Relaxed crystal structures

ZrS3 (P21/m), relaxed in rev-vdW-DF2:
{"group": "P2_1/m", "cell": {"a": 5.134, "b": 3.626, "c": 8.994, "beta": 97.14}, "sites": [["Zr", "2e", 0.2163, 0.25, 0.3448], ["S", "2e", 0.0286, 0.25, 0.829], ["S", "2e", 0.6217, 0.25, 0.833], ["S", "2e", 0.7377, 0.25, 0.4448]]}

ZrSnSe4 (Imm2), relaxed in rev-vdW-DF2:
{"group": "Imm2", "cell": {"a": 3.799, "b": 5.603, "c": 14.793}, "sites": [["Zr", "2a", 0, 0, 0], ["Sn", "2a", 0, 0, 0.3123], ["Se", "2b", 0, 0.5, 0.3681], ["Se", "2b", 0, 0.5, 0.9456], ["Se", "4d", 0, 0.2845, 0.6108]]}

ZrSnSe4 (P2/m), relaxed in rev-vdW-DF2:
{"group": "P2/m", "cell": {"a": 6.755, "b": 3.798, "c": 6.065, "beta": 87.89}, "sites": [["Zr", "1a", 0, 0, 0], ["Sn", "1e", 0.5, 0.5, 0], ["Se", "2m", 0.3217, 0, 0.2612], ["Se", "2n", 0.8348, 0.5, 0.2632]]}

ZrSnSe4 (P-3m1), relaxed in rev-vdW-DF2:
{"group": "P-3m1", "cell": {"a": 3.811, "c": 12.304}, "sites": [["Zr", "1a", 0, 0, 0], ["Sn", "1b", 0, 0, 0.5], ["Se", "2d", "1/3", "2/3", 0.128], ["Se", "2d", "1/3", "2/3", 0.6312]]}

ZrSe5 (Cmcm), relaxed in rev-vdW-DF2:
{"group": "Cmcm", "cell": {"a": 3.709, "b": 13.742, "c": 12.341}, "sites": [["Zr", "4c", 0, 0.1771, 0.25], ["Se", "4c", 0, 0.8254, 0.25], ["Se", "8f", 0, 0.2846, 0.061], ["Se", "8f", 0, 0.4398, 0.6523]]}

ZrGeTe4 (Cmc21), relaxed in rev-vdW-DF2:
{"group": "Cmc2_1", "cell": {"a": 3.999, "b": 16.066, "c": 11.058}, "sites": [["Zr", "4a", 0, 0.1513, 0], ["Ge", "4a", 0, 0.2719, 0.1894], ["Te", "4a", 0, 0.1176, 0.7269], ["Te", "4a", 0, 0.2212, 0.4254], ["Te", "4a", 0, 0.3994, 0.6887], ["Te", "4a", 0, 0.4843, 0.4693]]}

Zr3Te4S2 (P3m1), relaxed in rev-vdW-DF2:
{"group": "P3m1", "cell": {"a": 3.84, "c": 19.387}, "sites": [["Zr", "1a", 0, 0, 0], ["Zr", "1a", 0, 0, 0.3206], ["Zr", "1a", 0, 0, 0.6759], ["Te", "1b", "1/3", "2/3", 0.2247], ["Te", "1b", "1/3", "2/3", 0.5774], ["Te", "1b", "1/3", "2/3", 0.9015], ["Te", "1c", "2/3", "1/3", 0.4161], ["S", "1c", "2/3", "1/3", 0.0665], ["S", "1c", "2/3", "1/3", 0.7424]]}

Zr3Te4S2 (C2/m), relaxed in rev-vdW-DF2:
{"group": "C2/m", "cell": {"a": 20.025, "b": 3.846, "c": 6.609, "beta": 92.56}, "sites": [["Zr", "2a", 0, 0, 0], ["Zr", "4i", 0.3265, 0, -0.0014], ["Te", "4i", 0.117, 0, 0.2807], ["Te", "4i", 0.4444, 0, 0.2726], ["S", "4i", 0.7835, 0, 0.2121]]}
